Relaxed surfaces of Al23O7 (P3m1)

Miller indices refer to the conventional cell with roughly a = 2.8 Å, c = 57.2 Å. A slab's termination, or an adsorbate's site, needn't be the most stable one. Unless it was free, the lattice is the bulk crystal's, which may come from another functional.

A (0001) slab (23 Al and 7 O atoms), relaxed in r2SCAN+rVV10 with the first 25 atoms held:
30
Lattice="2.8268 0 0 -1.4134 2.448 0 0 0 68.7666" pbc="T T F"
Al 0 1.632 12.157
O 0 1.632 14.084
Al 0 0 15.072
O 1.413 0.816 16.039
Al 1.413 0.816 17.995
O 1.413 0.816 19.937
Al 0 0 20.914
O 0 1.632 21.892
Al 0 1.632 23.833
O 0 1.632 25.795
Al 0 0 26.758
O 1.413 0.816 27.749
Al 1.413 0.816 29.675
Al 0 0 32.013
Al 0 1.632 34.301
Al 1.413 0.816 36.597
Al 0 0 38.894
Al 0 1.632 41.187
Al 1.413 0.816 43.48
Al 0 0 45.77
Al 0 1.632 48.065
Al 1.413 0.816 50.353
Al 0 0 52.64
Al 0 1.632 54.936
Al 1.413 0.816 57.22
Al 1.413 0.816 6.903
Al 0 0 9.189
O 0 1.632 10.142
Al 0 0 59.515
Al 0 1.632 61.843

A (10-10) slab (115 Al and 35 O atoms), relaxed in r2SCAN+rVV10 with the first 51 atoms held:
150
Lattice="2.8268 0 0 0 57.1346 0 0 0 25.3442" pbc="T T F"
O 1.413 0.945 11.04
Al 1.413 2.963 11.04
O 1.413 4.89 11.04
O 1.413 12.698 11.04
Al 1.413 14.639 11.04
O 1.413 16.601 11.04
Al 1.413 25.107 11.04
Al 1.413 31.993 11.04
Al 1.413 38.871 11.04
Al 1.413 45.742 11.04
Al 1.413 52.613 11.04
O 0 6.845 11.856
Al 0 8.801 11.856
O 0 10.743 11.856
O 0 18.555 11.856
Al 0 20.481 11.856
Al 0 27.403 11.856
Al 0 34.286 11.856
Al 0 41.158 11.856
Al 0 48.026 11.856
Al 0 54.901 11.856
Al 1.413 5.878 12.672
Al 1.413 11.72 12.672
Al 1.413 17.564 12.672
Al 1.413 22.819 12.672
Al 1.413 29.7 12.672
Al 1.413 36.576 12.672
Al 1.413 43.446 12.672
Al 1.413 50.314 12.672
Al 1.413 57.128 12.672
O 0 0.945 13.488
Al 0 2.963 13.488
O 0 4.89 13.488
O 0 12.698 13.488
Al 0 14.639 13.488
O 0 16.601 13.488
Al 0 25.107 13.488
Al 0 31.993 13.488
Al 0 38.871 13.488
Al 0 45.742 13.488
Al 0 52.613 13.488
O 1.413 6.845 14.304
Al 1.413 8.801 14.304
O 1.413 10.743 14.304
O 1.413 18.555 14.304
Al 1.413 20.481 14.304
Al 1.413 27.403 14.304
Al 1.413 34.286 14.304
Al 1.413 41.158 14.304
Al 1.413 48.026 14.304
Al 1.413 54.901 14.304
Al 0 54.893 6.852
O 0 6.962 6.976
O 0 10.633 6.977
O 0 18.547 6.959
Al 0 20.406 6.962
Al 0 27.419 6.981
Al 0 34.324 7.015
Al 0 41.21 7.005
Al 0 48.085 7.017
Al 0 8.803 7.295
Al 1.413 22.753 7.724
Al 1.413 57.048 7.741
Al 1.413 6.112 7.796
Al 1.413 11.496 7.801
Al 1.413 17.726 7.799
Al 1.413 29.684 7.807
Al 1.413 36.587 7.806
Al 1.413 43.466 7.806
Al 1.413 50.339 7.792
O 0 4.984 8.466
O 0 12.603 8.473
O 0 16.655 8.522
Al 0 25.079 8.466
Al 0 31.985 8.505
Al 0 38.877 8.512
Al 0 45.747 8.509
Al 0 52.614 8.492
O 0 0.882 8.557
Al 0 3.01 8.557
Al 0 14.622 8.555
Al 1.413 20.49 9.429
Al 1.413 27.38 9.439
Al 1.413 34.28 9.442
Al 1.413 41.163 9.441
Al 1.413 48.028 9.445
Al 1.413 54.87 9.39
O 1.413 6.862 9.477
O 1.413 10.724 9.478
O 1.413 18.581 9.458
Al 1.413 8.803 9.559
Al 0 0.013 10.214
Al 0 5.864 10.237
Al 0 11.739 10.234
Al 0 17.543 10.223
Al 0 22.828 10.217
Al 0 29.703 10.246
Al 0 36.588 10.249
Al 0 43.469 10.248
Al 0 50.336 10.246
Al 0 5.889 15.12
Al 0 11.698 15.116
Al 0 17.569 15.118
Al 0 22.793 15.081
Al 0 29.674 15.097
Al 0 36.557 15.098
Al 0 43.436 15.096
Al 0 50.319 15.103
Al 0 57.124 15.113
Al 1.413 14.629 15.836
O 1.413 0.859 15.933
Al 1.413 2.94 15.882
O 1.413 4.862 15.868
O 1.413 12.711 15.872
O 1.413 16.621 15.897
Al 1.413 25.087 15.919
Al 1.413 31.98 15.905
Al 1.413 38.862 15.903
Al 1.413 45.733 15.904
Al 1.413 52.662 15.923
O 0 6.78 16.837
Al 0 8.789 16.768
Al 0 20.43 16.752
Al 0 34.273 16.838
Al 0 41.141 16.831
Al 0 48.018 16.844
O 0 10.808 16.853
O 0 18.529 16.93
Al 0 27.368 16.853
Al 0 54.94 16.905
Al 1.413 5.663 17.543
Al 1.413 11.918 17.545
Al 1.413 22.707 17.515
Al 1.413 29.675 17.545
Al 1.413 36.553 17.541
Al 1.413 43.423 17.544
Al 1.413 50.339 17.525
Al 1.413 17.34 17.591
Al 1.413 0.154 17.711
Al 0 14.625 18.169
Al 0 2.949 18.258
Al 0 31.935 18.343
Al 0 38.806 18.343
Al 0 45.678 18.336
O 0 0.996 18.396
O 0 4.839 18.355
O 0 12.758 18.365
O 0 16.526 18.388
Al 0 24.989 18.358
Al 0 52.595 18.366

A (10-12) slab (115 Al and 35 O atoms), relaxed in r2SCAN+rVV10 with the first 54 atoms held:
150
Lattice="2.8268 0 0 0 57.344 0 0 0 26.1354" pbc="T T F"
O 1.413 4.385 10.858
Al 1.413 43.078 10.898
Al 0 17.082 11.127
Al 0 54.561 11.063
Al 1.413 26.955 11.154
Al 0 38.45 11.32
O 1.413 12.164 11.525
Al 1.413 49.921 11.484
Al 0 22.318 11.576
Al 1.413 14.098 11.691
Al 1.413 33.812 11.742
O 0 6.263 11.838
O 1.413 16.052 11.858
Al 0 45.297 11.907
Al 0 8.211 12.005
Al 1.413 56.711 12.066
O 0 10.146 12.171
Al 0 29.173 12.163
Al 1.413 40.66 12.329
Al 0 52.142 12.494
Al 1.413 5.229 12.569
Al 1.413 24.528 12.584
O 0 17.93 12.838
Al 0 36.024 12.751
Al 1.413 47.502 12.915
O 0 0.245 12.961
Al 0 19.849 13.002
Al 0 2.255 13.133
Al 1.413 11.05 13.067
Al 1.413 31.389 13.172
O 0 4.176 13.297
Al 0 42.869 13.337
Al 1.413 54.352 13.502
Al 1.413 16.873 13.566
Al 0 26.746 13.593
Al 1.413 38.241 13.76
Al 0 49.712 13.924
O 0 11.955 13.964
Al 1.413 22.109 14.015
Al 0 13.889 14.13
Al 0 33.603 14.181
O 1.413 6.054 14.277
O 0 15.843 14.297
Al 1.413 45.088 14.346
Al 1.413 8.002 14.444
Al 0 56.502 14.505
O 1.413 9.937 14.61
Al 1.413 28.964 14.603
Al 0 40.451 14.768
Al 1.413 51.933 14.933
Al 0 5.02 15.008
Al 0 24.319 15.023
Al 1.413 35.815 15.19
O 1.413 17.721 15.277
O 0 6.805 6.986
Al 1.413 57.191 7.032
Al 0 45.731 7.07
O 0 10.445 7.3
Al 0 29.6 7.329
Al 0 8.6 7.479
Al 1.413 41.062 7.489
Al 0 52.552 7.621
Al 1.413 5.878 7.729
Al 1.413 24.935 7.737
Al 0 36.418 7.903
O 0 18.348 7.962
O 0 0.618 8.091
Al 0 20.197 8.11
Al 1.413 47.921 8.062
Al 0 2.707 8.202
Al 1.413 11.241 8.195
O 0 4.702 8.295
Al 1.413 31.782 8.322
Al 0 43.274 8.391
Al 1.413 54.751 8.466
Al 1.413 17.457 8.728
Al 0 27.139 8.654
Al 1.413 38.628 8.814
O 0 12.286 8.953
Al 1.413 22.458 9.005
Al 0 50.146 8.969
Al 0 14.3 9.213
Al 0 34.008 9.216
O 0 16.332 9.358
O 1.413 6.484 9.469
Al 1.413 45.496 9.501
Al 0 56.913 9.594
Al 1.413 8.408 9.723
O 1.413 10.331 9.801
Al 1.413 29.376 9.761
Al 0 40.863 9.909
Al 0 5.422 10.138
Al 1.413 52.383 10.068
Al 0 24.723 10.163
Al 1.413 36.223 10.329
O 1.413 0.396 10.501
O 1.413 18.174 10.454
Al 0 47.715 10.496
Al 1.413 2.463 10.646
Al 0 11.278 10.639
Al 1.413 20.082 10.588
Al 0 31.594 10.757
Al 0 47.28 15.333
O 1.413 57.312 15.397
Al 1.413 2.014 15.489
Al 0 10.819 15.5
Al 1.413 19.636 15.455
Al 0 31.174 15.593
O 1.413 3.941 15.663
Al 1.413 42.673 15.762
Al 0 16.668 16.003
Al 1.413 26.518 16.029
Al 0 54.169 15.989
Al 0 38.029 16.174
O 1.413 11.763 16.341
Al 1.413 49.499 16.324
Al 0 21.903 16.431
Al 1.413 13.677 16.469
Al 1.413 33.389 16.583
O 1.413 15.659 16.7
O 0 5.764 16.799
Al 0 7.782 16.903
Al 0 44.881 16.876
Al 0 28.739 17.132
O 0 9.783 17.154
Al 1.413 56.446 17.16
Al 1.413 40.256 17.276
Al 1.413 4.601 17.4
Al 0 51.717 17.411
Al 1.413 24.105 17.574
Al 0 35.613 17.685
Al 0 1.86 17.801
Al 1.413 47.093 17.764
O 0 57.313 17.843
Al 1.413 10.83 17.94
O 0 17.47 17.897
Al 0 19.373 17.85
Al 1.413 30.969 18.037
O 0 3.702 18.145
Al 0 42.461 18.183
Al 1.413 53.861 18.385
Al 1.413 16.227 18.45
Al 0 26.321 18.471
Al 1.413 37.82 18.595
O 0 11.596 18.828
Al 0 13.473 18.794
Al 1.413 21.55 18.828
Al 0 49.262 18.753
Al 0 33.156 19.01
O 0 15.348 19.175

A (0001) slab (23 Al and 7 O atoms), relaxed in r2SCAN+rVV10 with the first 24 atoms held:
30
Lattice="2.8268 0 0 -1.4134 2.448 0 0 0 68.7168" pbc="T T F"
Al 1.413 0.816 11.544
Al 0 0 13.841
Al 0 1.632 16.134
Al 1.413 0.816 18.427
Al 0 0 20.717
Al 0 1.632 23.012
Al 1.413 0.816 25.299
Al 0 0 27.587
Al 0 1.632 29.883
Al 1.413 0.816 32.167
Al 0 0 34.455
Al 0 1.632 36.753
Al 1.413 0.816 39.041
Al 0 0 41.269
O 0 1.632 42.221
Al 0 1.632 44.238
O 0 1.632 46.166
Al 0 0 47.153
O 1.413 0.816 48.121
Al 1.413 0.816 50.076
O 1.413 0.816 52.018
Al 0 0 52.996
O 0 1.632 53.973
Al 0 1.632 55.914
Al 0 0 6.921
Al 0 1.632 9.25
O 0 1.632 57.895
Al 0 0 58.845
O 1.413 0.816 59.849
Al 1.413 0.816 61.754

A (10-11) slab (115 Al and 35 O atoms), relaxed in r2SCAN+rVV10 with the first 54 atoms held:
150
Lattice="2.8268 0 0 1.4134 57.187 0 0 0 25.8549" pbc="T T F"
Al 2.827 17.338 10.744
O 1.413 0.7 10.848
Al 1.413 2.715 10.934
Al 1.413 40.946 10.938
O 1.413 4.641 11.016
Al 2.827 22.589 10.969
Al 1.413 47.807 11.232
Al 2.827 29.463 11.263
O 1.413 12.442 11.351
Al 1.413 14.381 11.434
O 1.413 16.341 11.518
Al 1.413 54.676 11.527
Al 2.827 36.333 11.558
O 2.827 6.559 11.915
Al 1.413 24.84 11.882
Al 2.827 43.196 11.852
Al 2.827 8.513 11.999
O 2.827 10.454 12.082
Al 2.827 50.058 12.146
Al 1.413 31.72 12.177
O 2.827 18.259 12.417
Al 2.827 56.866 12.437
Al 2.827 20.183 12.499
Al 1.413 38.591 12.471
Al 1.413 5.558 12.689
Al 2.827 27.099 12.795
Al 1.413 45.456 12.765
Al 1.413 11.395 12.939
Al 2.827 33.975 13.09
Al 1.413 52.32 13.059
Al 1.413 17.233 13.189
O 2.827 0.595 13.293
Al 2.827 2.611 13.38
Al 1.413 22.484 13.414
Al 2.827 40.841 13.384
O 2.827 4.536 13.462
Al 1.413 29.358 13.709
Al 2.827 47.703 13.678
O 2.827 12.337 13.796
Al 2.827 14.276 13.88
O 2.827 16.236 13.963
Al 1.413 36.228 14.003
Al 2.827 54.571 13.972
Al 2.827 24.735 14.328
Al 1.413 43.091 14.297
O 1.413 6.455 14.361
Al 1.413 8.409 14.445
O 1.413 10.349 14.528
Al 2.827 31.615 14.622
Al 1.413 49.953 14.591
O 1.413 18.154 14.862
Al 1.413 20.078 14.945
Al 2.827 38.486 14.917
Al 1.413 56.761 14.883
O 2.827 6.89 7.046
Al 1.413 25.067 7.021
Al 2.827 43.459 7.013
O 2.827 10.551 7.203
Al 1.413 31.953 7.332
Al 2.827 50.315 7.296
Al 2.827 8.71 7.449
Al 2.827 57.135 7.416
O 2.827 18.472 7.527
Al 2.827 20.326 7.603
Al 1.413 38.818 7.622
Al 1.413 6 7.828
Al 2.827 27.289 7.932
Al 1.413 45.682 7.907
Al 1.413 11.38 8.065
Al 2.827 34.172 8.231
Al 1.413 52.529 8.196
Al 1.413 17.613 8.33
O 2.827 0.769 8.426
O 2.827 4.849 8.447
Al 1.413 22.617 8.393
Al 2.827 41.049 8.436
Al 2.827 2.86 8.457
Al 1.413 29.562 8.75
Al 2.827 47.928 8.695
O 2.827 12.458 8.78
Al 2.827 54.785 8.947
Al 2.827 14.476 8.951
O 2.827 16.516 9.007
Al 1.413 36.435 9.026
Al 1.413 43.309 9.445
O 1.413 6.679 9.541
Al 2.827 24.92 9.461
Al 1.413 8.613 9.706
O 1.413 10.538 9.706
Al 1.413 50.179 9.738
Al 2.827 31.815 9.766
O 1.413 18.402 10.025
Al 2.827 38.69 10.048
Al 1.413 56.993 9.986
Al 1.413 20.312 10.078
Al 2.827 5.647 10.253
Al 2.827 45.566 10.341
Al 1.413 27.188 10.378
Al 2.827 11.519 10.504
Al 2.827 52.466 10.638
Al 1.413 34.088 10.672
Al 2.827 5.465 15.133
Al 1.413 26.965 15.228
Al 2.827 45.331 15.185
Al 2.827 11.269 15.38
Al 1.413 33.859 15.516
Al 2.827 52.227 15.476
Al 2.827 17.133 15.632
O 1.413 0.423 15.738
Al 1.413 2.477 15.748
O 1.413 4.408 15.835
Al 2.827 22.389 15.833
Al 1.413 40.736 15.807
Al 2.827 29.242 16.129
Al 1.413 47.576 16.092
O 1.413 12.248 16.179
Al 1.413 14.165 16.226
O 1.413 16.155 16.371
Al 2.827 36.118 16.407
Al 1.413 54.5 16.451
Al 2.827 42.986 16.817
O 2.827 6.276 16.893
Al 2.827 8.296 16.91
Al 1.413 24.63 16.896
O 2.827 10.305 17.076
Al 2.827 49.839 17.105
Al 1.413 31.498 17.157
Al 2.827 19.915 17.356
Al 1.413 38.384 17.424
Al 1.413 5.137 17.541
O 2.827 18.017 17.485
Al 2.827 56.819 17.53
Al 1.413 45.235 17.635
Al 2.827 26.902 17.674
Al 1.413 11.384 17.816
Al 1.413 52.09 17.9
Al 2.827 33.751 17.96
Al 2.827 2.414 18.068
Al 1.413 16.799 18.095
O 2.827 0.515 18.185
Al 1.413 22.136 18.232
Al 2.827 40.618 18.237
O 2.827 4.272 18.325
Al 2.827 47.45 18.53
Al 2.827 14.061 18.561
Al 1.413 29.128 18.579
O 2.827 12.187 18.671
Al 1.413 35.979 18.843
O 2.827 15.954 18.857
Al 2.827 54.253 18.872
